Relaxed surfaces of AlSc2Si2 (P4/mbm)

Miller indices refer to the conventional cell with roughly a = 6.5 Å, c = 4.0 Å. A slab's termination, or an adsorbate's site, needn't be the most stable one. Unless it was free, the lattice is the bulk crystal's, which may come from another functional.

A (100) slab (8 Al, 16 Sc and 16 Si atoms), relaxed in PBEsol:
40
Lattice="3.9542 0 0 0 13.1073 0 0 0 28.0073" pbc="T T F"
Al 0 9.879 7.582
Si 0 12.357 8.238
Si 0 5.939 8.28
Sc 1.977 7.738 8.528
Sc 1.977 0.997 8.652
Sc 1.977 4.544 9.519
Sc 1.977 11.023 9.616
Si 0 2.482 9.753
Si 0 9.002 9.946
Al 0 0.004 10.703
Al 0 6.56 10.694
Si 0 4.088 11.496
Si 0 10.649 11.6
Sc 1.977 2.12 11.826
Sc 1.977 8.683 11.902
Sc 1.977 5.39 12.852
Sc 1.977 11.96 12.88
Si 0 0.817 13.162
Si 0 7.369 13.176
Al 0 3.274 13.963
Al 0 9.834 14.044
Si 0 5.738 14.831
Si 0 12.291 14.846
Sc 1.977 1.147 15.128
Sc 1.977 7.717 15.156
Sc 1.977 4.424 16.105
Sc 1.977 10.988 16.182
Si 0 2.458 16.407
Si 0 9.02 16.511
Al 0 6.548 17.313
Al 0 13.103 17.305
Si 0 4.105 18.062
Si 0 10.625 18.254
Sc 1.977 2.084 18.392
Sc 1.977 8.563 18.489
Sc 1.977 12.11 19.355
Sc 1.977 5.369 19.479
Si 0 7.168 19.727
Si 0 0.75 19.769
Al 0 3.229 20.425

A (100) slab (4 Al, 8 Sc and 8 Si atoms), relaxed in PBEsol with the first 7 atoms held:
20
Lattice="3.9542 0 0 0 6.5537 0 0 0 27.1782" pbc="T T F"
Si 0 4.106 11.556
Sc 1.977 2.128 11.875
Sc 1.977 5.405 12.855
Si 0 0.829 13.175
Al 0 3.277 14.004
Si 0 5.725 14.833
Sc 1.977 1.149 15.152
Al 0 3.395 7.54
Si 0 5.889 8.216
Sc 1.977 1.192 8.468
Sc 1.977 4.536 9.566
Si 0 2.468 9.893
Al 0 0.013 10.671
Sc 1.977 4.423 16.148
Si 0 2.467 16.467
Al 0 6.537 17.29
Si 0 4.07 18.213
Sc 1.977 2.058 18.439
Sc 1.977 5.527 19.318
Si 0 0.693 19.701

A (310) slab (10 Al, 20 Sc and 20 Si atoms), relaxed in PBEsol:
50
Lattice="3.9542 0 0 0 20.7245 0 0 0 24.2135" pbc="T T F"
Si 0 18.527 7.462
Sc 1.977 12.327 7.652
Si 0 1.631 7.809
Sc 1.977 8.593 7.769
Si 0 6.783 7.886
Al 0 14.485 8.003
Sc 1.977 20.333 8.088
Al 0 4.206 8.174
Si 0 10.419 8.267
Sc 1.977 16.912 8.345
Si 0 12.441 9.515
Sc 1.977 5.943 9.649
Sc 1.977 2.527 9.686
Si 0 0.594 9.933
Al 0 18.677 9.941
Al 0 8.275 10.006
Si 0 16.052 10.018
Sc 1.977 10.66 10.401
Sc 1.977 14.057 10.428
Si 0 4.163 10.651
Sc 1.977 20.437 11.607
Si 0 6.237 11.678
Sc 1.977 16.973 11.778
Al 0 2.072 12.107
Si 0 9.847 12.072
Al 0 12.435 12.107
Si 0 15.023 12.141
Sc 1.977 7.896 12.436
Si 0 18.632 12.536
Sc 1.977 4.432 12.607
Si 0 20.706 13.562
Sc 1.977 10.812 13.785
Sc 1.977 14.209 13.813
Si 0 8.818 14.195
Al 0 16.594 14.208
Si 0 3.55 14.28
Al 0 6.192 14.272
Sc 1.977 1.617 14.528
Sc 1.977 18.926 14.565
Si 0 12.429 14.698
Sc 1.977 7.957 15.868
Si 0 14.45 15.946
Al 0 20.664 16.039
Sc 1.977 4.537 16.125
Al 0 10.384 16.21
Si 0 18.086 16.327
Si 0 2.514 16.405
Sc 1.977 16.277 16.445
Sc 1.977 12.542 16.562
Si 0 6.342 16.752

A (201) slab (10 Al, 20 Sc and 20 Si atoms), relaxed in PBEsol:
50
Lattice="6.5537 0 0 0 10.271 0 0 0 26.2691" pbc="T T F"
Si 4.135 3.553 7.372
Si 5.695 8.688 7.372
Sc 4.433 0.769 7.75
Sc 5.398 5.904 7.75
Al 6.521 3.091 8.125
Al 3.31 8.226 8.125
Sc 1.125 0.098 8.479
Sc 2.152 5.233 8.479
Si 2.445 2.456 8.587
Si 0.832 7.592 8.587
Si 5.756 1.474 9.955
Si 4.074 6.609 9.955
Sc 4.394 3.791 10.265
Sc 5.436 8.926 10.265
Al 3.288 0.915 10.569
Al 6.542 6.051 10.569
Sc 1.154 3.18 10.991
Sc 2.123 8.316 10.991
Si 0.839 0.403 11.238
Si 2.438 5.538 11.238
Si 5.729 4.523 12.487
Si 4.101 9.658 12.487
Sc 5.422 1.734 12.776
Sc 4.408 6.869 12.776
Al 3.277 3.998 13.135
Al 0 9.134 13.135
Sc 2.145 1.128 13.493
Sc 1.132 6.263 13.493
Si 0.824 3.474 13.782
Si 2.453 8.609 13.782
Si 4.116 2.459 15.031
Si 5.715 7.594 15.031
Sc 5.399 4.817 15.278
Sc 4.431 9.952 15.278
Al 0.011 1.946 15.7
Al 3.265 7.081 15.7
Sc 2.159 4.206 16.004
Sc 1.117 9.342 16.004
Si 2.479 1.387 16.314
Si 0.797 6.523 16.314
Si 5.721 0.405 17.682
Si 4.109 5.54 17.682
Sc 4.401 2.763 17.79
Sc 5.429 7.899 17.79
Al 0.033 4.906 18.144
Al 3.244 10.041 18.144
Sc 1.156 2.093 18.519
Sc 2.121 7.228 18.519
Si 2.419 4.444 18.897
Si 0.858 9.58 18.897

A (211) slab (20 Al, 40 Sc and 40 Si atoms), relaxed in PBEsol:
100
Lattice="10.0765 0 0 4.655 14.3161 0 0 0 26.673" pbc="T T F"
Al 0.133 0.252 7.669
Si 3.723 2.872 8.162
Si 10.599 4.618 8.229
Si 11.059 10.026 8.178
Si 7.887 11.778 8.236
Sc 5.919 4.448 8.332
Sc 13.279 11.574 8.337
Sc 2.942 0.262 8.575
Sc 10.305 7.413 8.598
Al 5.832 1.506 8.679
Sc 8.728 2.573 8.7
Al 3.088 8.626 8.667
Sc 6.008 9.738 8.719
Si 8.432 5.289 8.838
Si 5.196 7.102 8.777
Si 5.704 12.48 8.801
Si 12.581 14.24 8.762
Sc 2.95 5.433 9.053
Sc 10.323 12.58 9.075
Al 1.525 2.69 9.596
Al 8.898 9.887 9.636
Sc 7.489 7.25 10.483
Sc 0.132 0.052 10.645
Si 4.767 0.242 10.663
Si 5.23 5.629 10.664
Si 12.114 7.402 10.662
Si 12.583 12.784 10.689
Sc 4.427 3.039 10.93
Sc 11.784 10.194 10.934
Al 7.383 4.159 10.956
Sc 10.278 5.278 11.024
Al 4.664 11.324 10.972
Sc 7.569 12.446 11.033
Si 6.806 9.869 11.248
Si 2.606 0.924 11.272
Si 9.514 2.686 11.262
Si 9.955 8.075 11.266
Sc 7.233 1.058 11.412
Sc 4.514 8.225 11.405
Al 3.093 5.532 12.135
Al 10.455 12.694 12.157
Sc 1.688 2.869 12.909
Sc 9.049 10.026 12.909
Si 6.307 3.006 13.03
Si 6.789 8.356 13.032
Si 3.598 10.167 13.029
Si 9.496 1.21 13.07
Sc 6.003 5.79 13.26
Al 8.903 6.913 13.307
Sc 13.374 12.946 13.276
Sc 4.466 0.912 13.413
Sc 11.826 8.072 13.397
Al 6.221 14.105 13.366
Si 4.162 3.696 13.643
Si 11.05 5.492 13.603
Si 11.527 10.85 13.644
Si 8.336 12.662 13.641
Sc 8.781 3.833 13.764
Sc 6.075 10.992 13.764
Al 7.376 1.17 14.538
Al 4.67 8.324 14.517
Sc 3.236 5.643 15.261
Sc 10.61 12.793 15.268
Si 11.032 4.016 15.411
Si 7.863 5.778 15.401
Si 8.318 11.149 15.425
Si 5.17 12.943 15.407
Sc 10.268 1.423 15.649
Sc 7.555 8.572 15.64
Al 3.086 2.543 15.717
Sc 6.042 3.663 15.743
Al 10.46 9.694 15.701
Sc 13.416 10.824 15.739
Si 5.239 1.073 16.009
Si 5.702 6.46 16.01
Sc 10.337 6.65 16.028
Si 12.617 8.234 15.984
Si 13.087 13.616 16.011
Sc 7.636 13.768 16.19
Al 6.226 11.13 17.037
Al 8.944 4.011 17.077
Sc 7.519 1.268 17.62
Sc 4.801 8.438 17.598
Si 2.037 1.412 17.835
Si 2.543 6.778 17.911
Si 9.42 8.538 17.872
Si 9.928 13.916 17.896
Sc 1.741 4.128 17.974
Al 4.638 5.196 17.994
Sc 9.116 11.28 17.954
Al 12.036 12.392 18.006
Sc 7.527 6.439 18.098
Sc 4.819 13.605 18.075
Sc 4.55 2.253 18.341
Sc 11.921 9.444 18.336
Si 9.946 2.083 18.444
Si 7.237 9.24 18.437
Si 6.746 3.829 18.511
Si 4.066 10.992 18.495
Al 10.336 6.45 19.004

A (110) slab (6 Al, 12 Sc and 12 Si atoms), relaxed in PBEsol with the first 12 atoms held:
30
Lattice="3.9542 0 0 0 9.2683 0 0 0 28.3506" pbc="T T F"
Si 0 6.951 11.632
Sc 1.977 2.317 12.084
Al 0 0 12.777
Al 0 4.634 12.777
Sc 1.977 6.951 13.47
Si 0 2.317 13.921
Sc 1.977 0.693 15.094
Sc 1.977 3.941 15.094
Si 0 5.779 15.094
Si 0 8.124 15.094
Si 0 2.317 16.266
Sc 1.977 6.951 16.718
Sc 1.977 6.951 7.556
Al 0 4.677 8.113
Al 0 9.226 8.113
Sc 1.977 2.317 8.762
Si 0 6.951 9.288
Si 0 1.144 10.392
Si 0 3.49 10.392
Sc 1.977 5.343 10.513
Sc 1.977 8.56 10.513
Al 0 0.006 17.435
Al 0 4.628 17.435
Sc 1.977 2.317 18.188
Si 0 6.951 18.595
Si 0 1.148 19.736
Si 0 3.486 19.736
Sc 1.977 5.339 19.794
Sc 1.977 8.563 19.794
Si 0 6.951 20.91

A (210) slab (16 Al, 32 Sc and 32 Si atoms), relaxed in PBEsol:
80
Lattice="3.9542 0 0 0 29.3089 0 0 0 26.6235" pbc="T T F"
Al 0 27.961 7.613
Si 0 25.358 7.739
Si 0 10.527 7.765
Si 0 6.753 7.946
Si 0 21.546 7.85
Sc 1.977 8.605 8.311
Sc 1.977 23.403 8.26
Sc 1.977 15.444 8.812
Sc 1.977 0.598 8.867
Al 0 17.626 8.9
Sc 1.977 20.052 8.904
Al 0 2.922 9.001
Sc 1.977 5.287 9.026
Sc 1.977 11.737 9.313
Sc 1.977 26.48 9.43
Si 0 13.651 9.642
Si 0 9.845 9.969
Si 0 24.603 9.975
Si 0 28.259 10.077
Al 0 22.028 10.298
Al 0 7.283 10.39
Si 0 15.792 10.669
Si 0 19.452 10.678
Si 0 1.155 10.8
Si 0 4.721 10.82
Sc 1.977 17.523 11.347
Sc 1.977 2.847 11.518
Al 0 11.733 11.701
Sc 1.977 14.12 11.741
Sc 1.977 9.303 11.763
Sc 1.977 23.991 11.769
Al 0 26.376 11.863
Sc 1.977 28.796 11.976
Sc 1.977 20.608 12.32
Sc 1.977 5.918 12.44
Si 0 18.71 12.904
Si 0 22.349 12.913
Si 0 7.667 12.982
Si 0 4.033 13.089
Al 0 16.126 13.228
Al 0 1.46 13.396
Si 0 13.552 13.535
Si 0 9.918 13.642
Si 0 24.546 13.711
Si 0 28.184 13.719
Sc 1.977 11.667 14.184
Sc 1.977 26.286 14.304
Sc 1.977 18.098 14.648
Al 0 20.518 14.76
Sc 1.977 3.466 14.883
Al 0 5.853 14.923
Sc 1.977 8.283 14.86
Sc 1.977 22.903 14.854
Sc 1.977 14.739 15.106
Sc 1.977 0.063 15.276
Si 0 12.865 15.804
Si 0 16.43 15.823
Si 0 27.442 15.945
Si 0 1.793 15.955
Al 0 10.302 16.234
Al 0 24.866 16.326
Si 0 18.635 16.547
Si 0 22.292 16.648
Si 0 7.741 16.654
Si 0 3.934 16.982
Sc 1.977 20.414 17.193
Sc 1.977 5.848 17.31
Sc 1.977 12.298 17.597
Al 0 14.664 17.623
Sc 1.977 26.842 17.719
Al 0 29.268 17.724
Sc 1.977 2.141 17.811
Sc 1.977 16.988 17.756
Sc 1.977 8.981 18.313
Sc 1.977 23.492 18.364
Si 0 10.833 18.678
Si 0 25.348 18.773
Si 0 7.058 18.859
Si 0 21.537 18.885
Al 0 18.933 19.01

A (221) slab (12 Al, 24 Sc and 24 Si atoms), relaxed in PBEsol with the first 25 atoms held:
60
Lattice="9.2683 0 0 4.6341 9.1661 0 0 0 26.3092" pbc="T T F"
Sc 11.585 6.536 10.863
Si 2.317 3.902 11.448
Sc 3.941 1.603 11.46
Sc 9.961 1.603 11.46
Si 6.951 8.471 11.472
Sc 6.951 5.836 12.058
Si 5.779 3.309 12.46
Si 8.124 3.309 12.46
Al 4.634 7.892 12.46
Al 9.268 7.892 12.46
Sc 6.951 0.782 12.862
Si 11.585 7.313 13.447
Si 2.317 2.716 13.472
Sc 3.941 5.015 13.459
Sc 9.961 5.015 13.459
Sc 2.317 0.081 14.057
Al 4.634 2.137 14.459
Al 9.268 2.137 14.459
Si 5.779 6.72 14.459
Si 8.124 6.72 14.459
Sc 6.951 4.193 14.861
Si 6.951 1.559 15.447
Si 11.585 6.128 15.471
Sc 9.961 8.426 15.459
Sc 13.21 8.426 15.459
Si 6.951 1.651 7.316
Si 6.951 6.143 7.454
Sc 5.399 3.91 7.604
Sc 8.503 3.91 7.604
Sc 11.585 8.217 8.092
Si 3.489 5.639 8.372
Si 10.414 5.639 8.372
Al 4.687 1.091 8.458
Al 9.216 1.091 8.458
Sc 2.317 3.169 8.872
Si 2.317 0.453 9.344
Sc 5.329 7.339 9.394
Sc 8.574 7.339 9.394
Si 6.951 5.053 9.497
Sc 6.951 2.419 10.104
Si 10.405 9.058 10.442
Si 12.766 9.058 10.442
Al 4.621 4.5 10.46
Al 9.282 4.5 10.46
Sc 2.317 3.492 16.029
Si 1.138 0.955 16.46
Si 3.496 0.955 16.46
Al 4.681 5.589 16.612
Al 9.222 5.589 16.612
Sc 6.951 7.558 16.905
Sc 5.325 2.717 17.411
Sc 8.577 2.717 17.411
Si 6.951 0.439 17.59
Si 6.951 4.916 17.641
Sc 11.585 6.838 18.04
Al 4.67 8.97 18.396
Al 9.233 8.97 18.396
Si 3.485 4.349 18.519
Si 10.417 4.349 18.519
Sc 2.317 1.863 18.757

A (301) slab (12 Al, 24 Sc and 24 Si atoms), relaxed in PBEsol with the first 24 atoms held:
60
Lattice="6.5537 0 0 0 13.5525 0 0 0 26.3236" pbc="T T F"
Si 0.829 11.567 11.044
Sc 2.128 9.208 11.225
Sc 4.425 4.636 11.324
Al 0 6.922 11.274
Si 5.725 2.277 11.505
Si 2.448 6.521 12
Al 3.277 1.877 12.23
Sc 1.149 4.162 12.181
Sc 5.405 13.143 12.28
Si 4.106 10.784 12.461
Si 0.829 1.476 12.956
Sc 2.128 12.669 13.137
Sc 4.425 8.097 13.236
Al 0 10.383 13.186
Si 5.725 5.739 13.417
Si 2.448 9.982 13.912
Al 3.277 5.338 14.143
Sc 1.149 7.624 14.093
Sc 5.405 3.052 14.192
Si 4.106 0.693 14.373
Si 0.829 4.937 14.868
Sc 2.128 2.578 15.049
Al 0 0.292 15.099
Sc 4.425 11.558 15.148
Si 5.696 8.925 7.615
Sc 4.466 11.315 7.58
Al 0.053 13.503 7.588
Si 2.545 13.128 8.083
Sc 1.159 10.801 8.357
Si 4.128 3.89 8.529
Sc 5.419 6.242 8.502
Al 3.332 8.587 8.463
Si 0.838 8.064 9.004
Sc 4.416 1.194 9.314
Al 6.533 3.45 9.319
Sc 2.153 5.723 9.342
Si 5.73 12.367 9.637
Si 2.484 3.045 9.985
Sc 1.181 0.683 10.259
Al 3.266 11.971 10.284
Sc 5.44 9.672 10.407
Si 4.085 7.334 10.54
Si 5.74 9.202 15.318
Si 2.47 13.441 15.83
Sc 1.117 11.093 15.969
Sc 5.387 6.547 16.141
Al 3.263 8.8 16.056
Si 4.093 4.175 16.388
Si 0.791 8.378 16.838
Sc 4.401 1.498 17.03
Al 0.035 3.664 16.971
Sc 2.189 6.046 17.007
Si 5.725 12.718 17.347
Si 2.418 3.348 17.832
Sc 1.139 0.981 17.872
Sc 5.35 9.982 17.946
Al 3.242 12.235 17.939
Si 3.967 7.681 18.222
Sc 2.235 9.598 18.679
Si 0.844 11.858 18.752
